Relaxed crystal structures

CaCu3Ru4O12 (Im-3), relaxed in PBE:
{"group": "Im-3", "cell": {"a": 7.466}, "sites": [["Ca", "2a", 0, 0, 0], ["Cu", "6b", 0, 0.5, 0.5], ["Ru", "8c", 0.25, 0.25, 0.25], ["O", "24g", 0, 0.1725, 0.3065]]}

CaCu3Ge4O12 (Im-3), relaxed in PBE:
{"group": "Im-3", "cell": {"a": 7.325}, "sites": [["Ca", "2a", 0, 0, 0], ["Cu", "6b", 0, 0.5, 0.5], ["Ge", "8c", 0.25, 0.25, 0.25], ["O", "24g", 0, 0.1828, 0.3008]]}

LaMn3Cr4O12 (Im-3), relaxed in PBE:
{"group": "Im-3", "cell": {"a": 7.424}, "sites": [["La", "2a", 0, 0, 0], ["Mn", "6b", 0, 0.5, 0.5], ["Cr", "8c", 0.25, 0.25, 0.25], ["O", "24g", 0, 0.1775, 0.31]]}

LaMn3Rh4O12 (Im-3), relaxed in PBE:
{"group": "Im-3", "cell": {"a": 7.57}, "sites": [["La", "2a", 0, 0, 0], ["Mn", "6b", 0, 0.5, 0.5], ["Rh", "8c", 0.25, 0.25, 0.25], ["O", "24g", 0, 0.1705, 0.3135]]}

Cu3CdMn4O12 (Im-3), relaxed in PBE:
{"group": "Im-3", "cell": {"a": 7.245}, "sites": [["Cd", "2a", 0, 0, 0], ["Cu", "6b", 0, 0.5, 0.5], ["Mn", "8c", 0.25, 0.25, 0.25], ["O", "24g", 0, 0.1808, 0.3033]]}

Ag3CaMn4O12 (Im-3), relaxed in PBE:
{"group": "Im-3", "cell": {"a": 7.435}, "sites": [["Ca", "2a", 0, 0, 0], ["Ag", "6b", 0, 0.5, 0.5], ["Mn", "8c", 0.25, 0.25, 0.25], ["O", "24g", 0, 0.1923, 0.2877]]}

SrCu3Mn4O12 (Im-3), relaxed in PBE:
{"group": "Im-3", "cell": {"a": 7.285}, "sites": [["Sr", "2a", 0, 0, 0], ["Cu", "6b", 0, 0.5, 0.5], ["Mn", "8c", 0.25, 0.25, 0.25], ["O", "24g", 0, 0.1832, 0.3053]]}

Cu3MgMn4O12 (Im-3), relaxed in PBE:
{"group": "Im-3", "cell": {"a": 7.202}, "sites": [["Mg", "2a", 0, 0, 0], ["Cu", "6b", 0, 0.5, 0.5], ["Mn", "8c", 0.25, 0.25, 0.25], ["O", "24g", 0, 0.1774, 0.2987]]}

CaFe3Ti4O12 (Im-3), relaxed in PBE:
{"group": "Im-3", "cell": {"a": 7.503}, "sites": [["Ca", "2a", 0, 0, 0], ["Fe", "6b", 0, 0.5, 0.5], ["Ti", "8c", 0.25, 0.25, 0.25], ["O", "24g", 0, 0.1844, 0.3016]]}

LaCo4Mn3O12 (Im-3), relaxed in PBE:
{"group": "Im-3", "cell": {"a": 7.268}, "sites": [["La", "2a", 0, 0, 0], ["Mn", "6b", 0, 0.5, 0.5], ["Co", "8c", 0.25, 0.25, 0.25], ["O", "24g", 0, 0.1812, 0.3093]]}
